Relaxed crystal structures

RbTl2AlF6 (Immm), relaxed in r2SCAN:
{"group": "Immm", "cell": {"a": 5.755, "b": 6.927, "c": 9.032}, "sites": [["Rb", "2a", 0, 0, 0], ["Tl", "4j", 0.5, 0, 0.2858], ["Al", "2c", 0.5, 0.5, 0], ["F", "4i", 0, 0, 0.2997], ["F", "8n", 0.2709, 0.3188, 0]]}

Cs2NaAlF6 (R-3m), relaxed in r2SCAN:
{"group": "R-3m", "cell": {"a": 6.169, "c": 29.753}, "sites": [["Cs", "6c", 0, 0, 0.128], ["Cs", "6c", 0, 0, 0.2808], ["Na", "6c", 0, 0, 0.4021], ["Al", "3a", 0, 0, 0], ["Al", "3b", 0, 0, 0.5], ["F", "18h", 0.1367, -0.1367, 0.4635], ["F", "18h", 0.1922, -0.1922, 0.6317]]}

Cs2LiAlF6 (P-3m1), relaxed in r2SCAN:
{"group": "P-3m1", "cell": {"a": 6.195, "c": 4.968}, "sites": [["Cs", "2d", "1/3", "2/3", 0.7281], ["Li", "1b", 0, 0, 0.5], ["Al", "1a", 0, 0, 0], ["F", "6i", 0.1346, -0.1346, 0.2211]]}

Cs2YAlF6 (Fm-3m), relaxed in r2SCAN:
{"group": "Fm-3m", "cell": {"a": 9.411}, "sites": [["Cs", "8c", 0.25, 0.25, 0.25], ["Y", "4b", 0.5, 0.5, 0.5], ["Al", "4a", 0, 0, 0], ["F", "24e", 0.2694, 0, 0]]}

Cs2YAlF6 (R3m), relaxed in r2SCAN:
{"group": "R3m", "cell": {"a": 6.22, "c": 24.568}, "sites": [["Cs", "3a", 0, 0, 0.255], ["Cs", "3a", 0, 0, 0.7887], ["Y", "3a", 0, 0, 0.504], ["Al", "3a", 0, 0, 0.0782], ["F", "9b", 0.1448, -0.1448, 0.1212], ["F", "9b", -0.1705, 0.1705, -0.1187]]}

Cs2CuAlF6 (Fm-3m), relaxed in r2SCAN:
{"group": "Fm-3m", "cell": {"a": 8.509}, "sites": [["Cs", "8c", 0.25, 0.25, 0.25], ["Cu", "4b", 0.5, 0.5, 0.5], ["Al", "4a", 0, 0, 0], ["F", "24e", 0.2163, 0, 0]]}

Cs2CuAlF6 (P4/mmm), relaxed in r2SCAN:
{"group": "P4/mmm", "cell": {"a": 6.601, "c": 3.784}, "sites": [["Cs", "2e", 0, 0.5, 0.5], ["Cu", "1c", 0.5, 0.5, 0], ["Al", "1a", 0, 0, 0], ["F", "1b", 0, 0, 0.5], ["F", "1d", 0.5, 0.5, 0.5], ["F", "4j", 0.1923, 0.1923, 0]]}

Cs2AgAlF6 (P4/mmm), relaxed in r2SCAN:
{"group": "P4/mmm", "cell": {"a": 6.454, "c": 4.135}, "sites": [["Cs", "2e", 0, 0.5, 0.5], ["Ag", "1c", 0.5, 0.5, 0], ["Al", "1a", 0, 0, 0], ["F", "1b", 0, 0, 0.5], ["F", "1d", 0.5, 0.5, 0.5], ["F", "4j", 0.1943, 0.1943, 0]]}

Cs2LiAlF6 (P4/mmm), relaxed in r2SCAN:
{"group": "P4/mmm", "cell": {"a": 6.492, "c": 3.797}, "sites": [["Cs", "2e", 0, 0.5, 0.5], ["Li", "1c", 0.5, 0.5, 0], ["Al", "1a", 0, 0, 0], ["F", "1b", 0, 0, 0.5], ["F", "1d", 0.5, 0.5, 0.5], ["F", "4j", 0.1957, 0.1957, 0]]}
